Relaxed surfaces of Sc4HfN4 (R-3m)

Miller indices refer to the conventional cell with roughly a = 3.2 Å, c = 39.4 Å. A slab's termination, or an adsorbate's site, needn't be the most stable one. Unless it was free, the lattice is the bulk crystal's, which may come from another functional.

A (1 0 -1 10) slab with HfN2Sc4 beyond the crystal's formula (Hf5N18Sc20), relaxed in r2SCAN:
43
Lattice="3.2001 0 0 0 16.0493 0 0 0 24.2466" pbc="T T F"
Sc 0 6.695 7.434
N 1.6 8.057 7.583
N 1.6 11.285 7.626
Sc 0 3.229 7.679
Sc 0 9.733 7.699
N 1.6 14.381 7.657
Sc 0 15.847 7.686
Hf 0 12.78 7.785
N 0 3.206 9.778
Sc 1.6 4.722 9.85
Sc 1.6 8.136 9.793
Sc 1.6 1.602 9.906
N 0 9.637 9.876
Sc 1.6 11.221 9.946
N 0 12.85 9.873
N 0 15.994 9.852
Hf 1.6 14.44 9.959
Hf 0 0 12.123
N 1.6 1.588 12.084
Sc 0 3.225 12.085
N 1.6 4.835 12.051
Sc 0 9.728 12.083
Sc 0 6.321 12.164
N 1.6 11.215 12.196
Sc 0 12.825 12.162
N 1.6 14.461 12.162
Hf 1.6 1.609 14.287
Sc 1.6 4.829 14.3
Sc 1.6 14.448 14.341
N 0 0.055 14.395
N 0 3.199 14.374
N 0 6.413 14.37
Sc 1.6 11.327 14.397
Sc 1.6 7.914 14.454
N 0 12.843 14.469
Hf 0 3.269 16.462
Sc 0 6.317 16.548
Sc 0 0.202 16.561
N 1.6 1.668 16.589
N 1.6 4.764 16.621
Sc 0 12.82 16.567
N 1.6 7.992 16.664
Sc 0 9.355 16.812

A (1 0 -1 10) slab with HfN2Sc4 beyond the crystal's formula (Hf10N38Sc40), relaxed in r2SCAN:
88
Lattice="3.2001 0 0 0 32.0986 0 0 0 24.2466" pbc="T T F"
Sc 0 6.723 7.416
N 1.6 8.096 7.545
Sc 0 22.699 7.488
N 1.6 11.343 7.588
N 1.6 17.636 7.627
Sc 0 19.052 7.648
N 1.6 24.075 7.599
N 1.6 27.309 7.644
Sc 0 3.224 7.667
Sc 0 9.767 7.665
Hf 0 12.851 7.745
N 1.6 14.425 7.654
Sc 0 16.013 7.707
Sc 0 25.748 7.72
N 1.6 30.408 7.666
Sc 0 31.876 7.689
Hf 0 28.805 7.799
N 0 3.207 9.765
Sc 1.6 4.725 9.831
Sc 1.6 8.161 9.759
N 0 9.67 9.833
N 0 12.886 9.834
N 0 19.261 9.799
Sc 1.6 24.159 9.817
Sc 1.6 1.598 9.899
Sc 1.6 11.241 9.905
Hf 1.6 14.463 9.929
N 0 16.017 9.86
Sc 1.6 17.646 9.898
Sc 1.6 20.742 9.901
N 0 25.664 9.898
N 0 28.883 9.886
N 0 32.033 9.853
Sc 1.6 27.249 9.963
Hf 1.6 30.476 9.968
N 1.6 4.848 12.032
Sc 0 9.746 12.044
Hf 0 0 12.123
N 1.6 1.592 12.077
Sc 0 3.233 12.071
Sc 0 6.336 12.142
Sc 0 12.843 12.13
N 1.6 14.47 12.129
Hf 0 16.049 12.123
N 1.6 17.628 12.117
Sc 0 19.255 12.117
N 1.6 20.863 12.077
Sc 0 25.763 12.104
N 1.6 11.235 12.17
Sc 0 22.353 12.202
N 1.6 27.251 12.215
Sc 0 28.866 12.176
N 1.6 30.507 12.17
Hf 1.6 1.622 14.279
Sc 1.6 4.85 14.284
N 0 6.434 14.349
Sc 1.6 11.357 14.346
Sc 1.6 14.452 14.349
Hf 1.6 17.636 14.318
Sc 1.6 20.858 14.342
Sc 1.6 30.501 14.348
N 0 0.066 14.394
N 0 3.215 14.361
Sc 1.6 7.939 14.43
N 0 12.838 14.448
N 0 16.082 14.387
N 0 19.212 14.412
N 0 22.428 14.413
Sc 1.6 27.373 14.416
Sc 1.6 23.938 14.488
N 0 28.892 14.482
Hf 0 3.294 16.448
Sc 0 6.35 16.527
Sc 0 16.085 16.54
Hf 0 19.247 16.502
Sc 0 0.223 16.557
N 1.6 1.691 16.58
N 1.6 4.789 16.603
N 1.6 8.024 16.648
Sc 0 13.047 16.599
N 1.6 14.463 16.62
N 1.6 17.674 16.593
Sc 0 22.332 16.582
Sc 0 28.874 16.58
N 1.6 20.755 16.658
N 1.6 24.003 16.702
Sc 0 9.399 16.759
Sc 0 25.376 16.83

A (1 0 -1 10) slab with HfN2Sc2 beyond the crystal's formula (Hf10N38Sc38), relaxed in r2SCAN:
86
Lattice="3.2001 0 0 0 32.0986 0 0 0 24.2466" pbc="T T F"
Sc 0 26.087 7.388
N 1.6 27.582 7.41
Sc 0 6.635 7.617
N 1.6 17.461 7.59
Sc 0 18.867 7.565
Hf 0 29.104 7.641
N 1.6 30.661 7.604
Sc 0 0.126 7.717
N 1.6 1.751 7.7
N 1.6 8.011 7.748
N 1.6 14.276 7.728
Sc 0 15.851 7.726
Sc 0 3.153 7.762
N 1.6 11.215 7.757
Sc 0 9.656 7.861
Hf 0 12.717 7.871
Sc 1.6 24.217 9.393
N 0 25.748 9.557
N 0 19.206 9.682
Sc 1.6 20.723 9.735
Sc 1.6 27.34 9.703
N 0 29.015 9.724
N 0 0.052 9.87
N 0 3.294 9.933
N 0 15.938 9.874
Sc 1.6 17.58 9.851
Hf 1.6 30.591 9.882
Sc 1.6 1.678 9.97
Sc 1.6 8.091 9.977
N 0 9.591 10.043
N 0 12.806 9.96
Hf 1.6 14.386 10.002
Sc 1.6 4.764 10.091
Sc 1.6 11.161 10.086
Sc 0 25.765 11.774
N 1.6 20.884 11.904
Sc 0 22.403 11.949
Sc 0 19.276 11.992
N 1.6 27.259 11.977
Sc 0 28.878 11.994
Hf 0 0 12.123
Hf 0 16.049 12.123
N 1.6 17.635 12.059
N 1.6 30.513 12.07
N 1.6 1.585 12.177
N 1.6 14.464 12.188
Sc 0 3.221 12.252
N 1.6 4.84 12.27
Sc 0 9.696 12.297
N 1.6 11.214 12.342
Sc 0 12.822 12.255
Sc 0 6.334 12.473
Hf 1.6 17.713 14.245
Sc 1.6 20.937 14.161
N 0 22.508 14.204
Sc 1.6 27.335 14.156
N 0 19.293 14.286
Sc 1.6 24.008 14.27
N 0 28.805 14.313
Sc 1.6 30.421 14.277
Hf 1.6 1.508 14.365
Sc 1.6 14.518 14.395
N 0 16.16 14.372
N 0 32.047 14.377
N 0 3.084 14.523
Sc 1.6 4.759 14.543
Sc 1.6 11.376 14.512
N 0 12.893 14.565
N 0 6.351 14.689
Sc 1.6 7.881 14.853
Hf 0 19.382 16.376
Sc 0 22.443 16.385
Sc 0 16.248 16.52
N 1.6 17.823 16.519
N 1.6 20.884 16.49
N 1.6 24.088 16.499
Sc 0 28.945 16.485
N 1.6 30.348 16.547
Sc 0 31.973 16.53
N 1.6 1.438 16.643
Hf 0 2.995 16.605
Sc 0 25.464 16.629
Sc 0 13.231 16.682
N 1.6 14.638 16.657
N 1.6 4.517 16.836
Sc 0 6.011 16.858

A (1 0 -1 10) slab with N2Sc4 beyond the crystal's formula (Hf10N42Sc44), relaxed in r2SCAN:
96
Lattice="3.2001 0 0 0 32.0986 0 0 0 26.5129" pbc="T T F"
Sc 0 6.66 7.518
N 1.6 8.038 7.636
N 1.6 17.533 7.629
Sc 0 18.94 7.625
Sc 0 0.176 7.726
N 1.6 1.69 7.681
Sc 0 3.158 7.722
Sc 0 9.708 7.745
N 1.6 11.273 7.66
N 1.6 14.347 7.702
Sc 0 15.923 7.735
Hf 0 12.782 7.808
Sc 1.6 24.286 9.665
Sc 1.6 8.12 9.846
N 0 19.231 9.777
Sc 1.6 20.735 9.82
N 0 25.671 9.785
N 0 28.925 9.829
Hf 1.6 30.423 9.831
N 0 -0.002 9.874
Sc 1.6 1.62 9.913
N 0 3.251 9.88
N 0 9.623 9.918
N 0 12.838 9.904
N 0 15.965 9.903
Sc 1.6 17.612 9.885
Sc 1.6 27.352 9.887
Sc 1.6 4.732 9.965
Sc 1.6 11.201 9.979
Hf 1.6 14.413 9.97
N 1.6 20.865 12.012
Sc 0 25.783 11.985
N 1.6 30.544 12.041
Hf 0 -0.001 12.095
Sc 0 9.72 12.125
N 1.6 17.609 12.135
Sc 0 19.24 12.071
Sc 0 22.348 12.098
N 1.6 27.296 12.052
Sc 0 28.903 12.104
N 1.6 1.576 12.164
Sc 0 3.207 12.165
N 1.6 4.823 12.157
N 1.6 11.206 12.24
Sc 0 12.823 12.197
N 1.6 14.458 12.182
Hf 0 16.029 12.157
Sc 0 6.308 12.262
N 0 0.02 14.349
N 0 19.235 14.331
Sc 1.6 20.871 14.316
N 0 22.488 14.273
Sc 1.6 27.386 14.251
Sc 1.6 30.487 14.348
Hf 1.6 1.597 14.418
Sc 1.6 4.791 14.409
Sc 1.6 11.346 14.415
Sc 1.6 14.454 14.442
N 0 16.085 14.378
Hf 1.6 17.665 14.356
Sc 1.6 23.973 14.388
N 0 28.871 14.356
N 0 3.15 14.472
N 0 6.398 14.461
Sc 1.6 7.911 14.528
N 0 12.828 14.501
Hf 0 19.281 16.543
Sc 0 22.493 16.534
Sc 0 28.962 16.548
N 1.6 1.597 16.639
Sc 0 6.342 16.626
Sc 0 16.082 16.628
N 1.6 17.729 16.61
N 1.6 20.856 16.608
N 1.6 24.071 16.595
N 1.6 30.442 16.633
Sc 0 32.074 16.6
Hf 0 3.271 16.682
N 1.6 4.769 16.684
N 1.6 8.022 16.728
Sc 0 12.959 16.693
N 1.6 14.462 16.736
Sc 0 25.574 16.667
Sc 0 9.408 16.848
Hf 1.6 20.912 18.705
Sc 1.6 1.42 18.787
Sc 1.6 17.771 18.778
N 0 19.347 18.811
Sc 1.6 23.986 18.768
Sc 1.6 30.536 18.791
N 0 32.004 18.832
Sc 1.6 14.754 18.888
N 0 16.16 18.884
N 0 22.421 18.853
N 0 25.656 18.877
Sc 1.6 27.033 18.995

A (1 0 -1 10) slab with Hf2N2Sc6 beyond the crystal's formula (Hf10N34Sc38), relaxed in r2SCAN:
82
Lattice="3.2001 0 0 0 32.0986 0 0 0 24.2466" pbc="T T F"
Sc 0 6.68 7.514
Sc 0 26.007 7.468
N 1.6 27.483 7.479
Sc 0 19.193 7.646
N 1.6 30.58 7.616
N 1.6 8.039 7.684
N 1.6 11.244 7.7
N 1.6 14.331 7.686
Sc 0 15.802 7.689
Hf 0 28.998 7.7
Sc 0 32.036 7.692
Sc 0 3.327 7.783
Sc 0 9.698 7.79
Hf 0 12.737 7.837
Sc 1.6 24.175 9.488
N 0 25.699 9.65
N 0 19.24 9.734
Sc 1.6 20.763 9.822
Sc 1.6 27.296 9.779
N 0 28.959 9.782
N 0 0.013 9.861
N 0 3.273 9.886
Sc 1.6 8.115 9.898
N 0 12.824 9.921
N 0 15.973 9.856
Sc 1.6 17.619 9.901
Hf 1.6 30.55 9.92
Sc 1.6 1.664 9.966
Sc 1.6 4.778 10.001
N 0 9.61 9.969
Sc 1.6 11.192 10.027
Hf 1.6 14.423 9.981
Sc 0 25.745 11.861
Sc 0 19.276 12.048
N 1.6 20.884 11.987
Sc 0 22.401 12.028
N 1.6 27.237 12.042
Hf 0 0 12.123
N 1.6 1.595 12.135
Hf 0 16.049 12.123
N 1.6 17.637 12.064
Sc 0 28.857 12.051
N 1.6 30.503 12.111
Sc 0 3.242 12.196
N 1.6 4.862 12.205
Sc 0 9.698 12.218
Sc 0 12.823 12.199
N 1.6 14.462 12.182
N 1.6 11.214 12.26
Sc 0 6.354 12.386
Sc 1.6 20.906 14.22
Sc 1.6 27.321 14.246
Hf 1.6 1.549 14.327
Sc 1.6 14.479 14.346
Hf 1.6 17.676 14.266
N 0 19.274 14.326
N 0 22.489 14.277
Sc 1.6 23.984 14.349
Sc 1.6 30.435 14.28
Sc 1.6 11.336 14.425
N 0 16.126 14.391
N 0 28.825 14.36
N 0 32.086 14.385
N 0 3.139 14.464
Sc 1.6 4.802 14.468
N 0 12.859 14.513
N 0 6.4 14.597
Sc 1.6 7.924 14.758
Hf 0 19.362 16.41
Hf 0 3.101 16.547
N 1.6 20.855 16.547
Sc 0 22.4 16.457
Sc 0 28.771 16.464
Sc 0 0.062 16.555
N 1.6 1.519 16.63
Sc 0 12.905 16.6
Sc 0 16.297 16.558
N 1.6 17.768 16.561
N 1.6 24.06 16.563
Sc 0 25.418 16.732
N 1.6 4.616 16.767
Sc 0 6.092 16.779

A (1 0 -1 10) slab with N2Sc4 beyond the crystal's formula (Hf10N42Sc44), relaxed in r2SCAN:
96
Lattice="3.2001 0 0 0 32.0986 0 0 0 28.5949" pbc="T T F"
Sc 1.6 1.772 7.645
N 0 3.271 7.584
Sc 1.6 4.75 7.636
Sc 0 25.889 9.62
Sc 0 9.838 9.667
N 1.6 27.274 9.704
N 1.6 30.522 9.749
Hf 0 32.013 9.749
N 1.6 1.595 9.781
Sc 0 3.241 9.814
N 1.6 4.879 9.779
N 1.6 11.225 9.789
N 1.6 14.48 9.813
N 1.6 17.564 9.848
N 1.6 20.781 9.786
Sc 0 22.198 9.794
Sc 0 28.941 9.812
Sc 0 6.381 9.853
Sc 0 12.9 9.902
Sc 0 19.156 9.884
Hf 0 15.99 9.954
N 0 22.434 11.938
Sc 1.6 27.375 11.913
N 0 0.048 11.952
Hf 1.6 1.601 11.986
Sc 1.6 4.825 12.042
Sc 1.6 11.314 12.004
N 0 16.046 12.044
N 0 19.182 12.035
Sc 1.6 23.919 12.025
N 0 28.894 11.974
Sc 1.6 30.495 12.02
N 0 3.181 12.07
N 0 6.432 12.054
Sc 1.6 7.922 12.138
N 0 12.822 12.073
Sc 1.6 14.399 12.129
Hf 1.6 17.627 12.121
Sc 1.6 20.816 12.056
N 1.6 24.066 14.199
Sc 0 28.981 14.169
Sc 0 -0.003 14.265
N 1.6 1.624 14.261
Hf 0 3.19 14.297
N 1.6 4.757 14.333
Sc 0 6.384 14.33
N 1.6 8.011 14.325
Sc 0 12.922 14.284
Sc 0 16.027 14.338
N 1.6 17.658 14.32
Hf 0 19.24 14.297
N 1.6 20.822 14.275
Sc 0 22.452 14.257
Sc 0 25.557 14.311
N 1.6 30.468 14.27
Sc 0 9.499 14.426
N 1.6 14.414 14.395
N 0 3.2 16.525
Sc 1.6 17.663 16.539
Hf 1.6 20.853 16.474
Sc 1.6 24.08 16.466
N 0 25.657 16.522
Sc 1.6 30.558 16.457
N 0 32.047 16.541
Sc 1.6 1.556 16.553
Hf 1.6 4.78 16.609
N 0 6.333 16.643
Sc 1.6 7.984 16.575
N 0 9.586 16.621
Sc 1.6 14.561 16.57
N 0 19.297 16.56
N 0 22.433 16.551
Sc 1.6 27.166 16.591
Sc 1.6 11.104 16.682
N 0 16.046 16.657
Hf 0 22.489 18.641
Sc 0 0 18.742
Sc 0 19.323 18.711
N 1.6 20.915 18.747
Sc 0 25.58 18.693
N 1.6 1.502 18.816
Sc 0 3.14 18.781
N 1.6 4.786 18.814
Hf 0 6.467 18.846
N 1.6 7.957 18.846
Sc 0 9.539 18.783
Sc 0 16.282 18.8
N 1.6 17.698 18.809
N 1.6 24 18.782
N 1.6 27.255 18.805
N 1.6 11.206 18.891
Sc 0 28.641 18.928
Sc 0 12.59 18.975
Sc 1.6 4.609 20.95
Sc 1.6 1.631 20.959
N 0 3.11 21.011

A (1 0 -1 10) slab with Hf2N2Sc8 beyond the crystal's formula (Hf10N34Sc40), relaxed in r2SCAN:
84
Lattice="6.4003 0 0 0 16.0493 0 0 0 24.2466" pbc="T T F"
Sc 3.203 6.685 7.462
Sc 6.397 6.685 7.462
N 1.6 8.096 7.575
N 4.8 8.077 7.563
N 1.6 11.283 7.607
N 4.8 14.375 7.649
Sc 0 3.237 7.684
Sc 3.2 3.237 7.684
Sc 0.061 9.682 7.682
Sc 3.139 9.682 7.682
N 1.6 14.362 7.658
Sc 3.204 15.868 7.694
Sc 6.396 15.868 7.694
Hf 0.048 12.837 7.766
Hf 3.152 12.837 7.766
N 0 3.21 9.777
N 3.2 3.21 9.777
Sc 1.6 8.125 9.812
Sc 4.8 8.162 9.775
Sc 1.6 1.597 9.906
Sc 4.8 1.604 9.906
Sc 1.6 4.721 9.865
Sc 4.8 4.728 9.857
N 3.202 9.64 9.883
N 6.399 9.64 9.883
Sc 1.6 11.21 9.924
N 0.001 12.863 9.88
N 3.199 12.863 9.88
Hf 1.6 14.433 9.945
Hf 4.8 14.428 9.939
N 3.203 16.002 9.864
N 6.398 16.002 9.864
Sc 4.8 11.228 9.972
Hf 0 0 12.123
Hf 3.2 0 12.123
N 1.6 1.587 12.092
N 4.8 1.584 12.081
Sc 3.205 3.218 12.096
Sc 6.395 3.218 12.096
N 1.6 4.831 12.059
N 4.8 4.829 12.058
Sc 0.014 9.725 12.076
Sc 3.186 9.725 12.076
Sc 3.214 6.324 12.171
Sc 6.386 6.324 12.171
N 1.6 11.22 12.188
N 4.8 11.218 12.187
Sc 0.005 12.832 12.15
Sc 3.195 12.832 12.15
N 1.6 14.465 12.166
N 4.8 14.462 12.155
Hf 1.6 1.621 14.307
Hf 4.8 1.616 14.302
Sc 1.6 4.822 14.274
Sc 4.8 4.839 14.322
Sc 1.6 14.445 14.341
Sc 4.8 14.452 14.341
N 0.003 0.047 14.383
N 3.198 0.047 14.383
N 3.201 3.187 14.367
N 6.399 3.187 14.367
N 0.002 6.409 14.364
N 3.198 6.409 14.364
Sc 4.8 7.924 14.434
Sc 1.6 11.321 14.389
Sc 4.8 11.328 14.381
Sc 1.6 7.887 14.471
N 0 12.84 14.47
N 3.201 12.84 14.47
Hf 3.248 3.213 16.481
Hf 6.352 3.213 16.481
Sc 0.004 0.181 16.553
Sc 3.196 0.181 16.553
N 1.6 1.675 16.598
N 4.8 1.687 16.589
N 4.8 4.767 16.64
Sc 3.261 6.367 16.565
Sc 6.339 6.367 16.565
Sc 0 12.812 16.563
Sc 3.2 12.812 16.563
N 1.6 7.973 16.684
N 4.8 7.953 16.671
Sc 0.003 9.364 16.785
Sc 3.197 9.364 16.785

A (1 0 -1 10) slab with HfN2Sc2 beyond the crystal's formula (Hf5N18Sc18), relaxed in r2SCAN:
41
Lattice="3.2001 0 0 0 16.0493 0 0 0 24.1214" pbc="T T F"
Sc 1.6 8.303 7.52
N 0 9.793 7.5
N 0 0.01 7.588
Sc 1.6 1.4 7.627
N 0 12.872 7.596
Hf 1.6 11.317 7.686
Sc 1.6 14.428 7.662
Sc 0 6.518 9.577
N 1.6 8.028 9.712
N 1.6 1.649 9.756
Sc 0 9.62 9.808
N 1.6 11.294 9.772
N 1.6 14.435 9.812
Sc 0 0.022 9.86
Sc 0 3.155 9.883
Hf 0 12.873 9.879
N 0 3.249 12.046
Sc 1.6 8.095 11.961
Sc 1.6 11.222 12.046
Sc 1.6 1.637 12.075
N 0 9.61 12.075
N 0 12.865 12.061
Hf 1.6 14.454 12.061
N 0 16.044 12.06
Sc 1.6 4.764 12.161
Sc 0 9.704 14.238
Hf 0 16.035 14.242
N 1.6 1.565 14.349
Sc 0 3.239 14.313
Sc 0 12.837 14.262
N 1.6 14.474 14.31
N 1.6 4.831 14.41
N 1.6 11.21 14.365
Sc 0 6.341 14.544
Hf 1.6 1.542 16.435
Sc 1.6 11.459 16.494
N 0 12.849 16.533
Sc 1.6 14.48 16.459
N 0 16.036 16.525
N 0 3.066 16.621
Sc 1.6 4.556 16.601
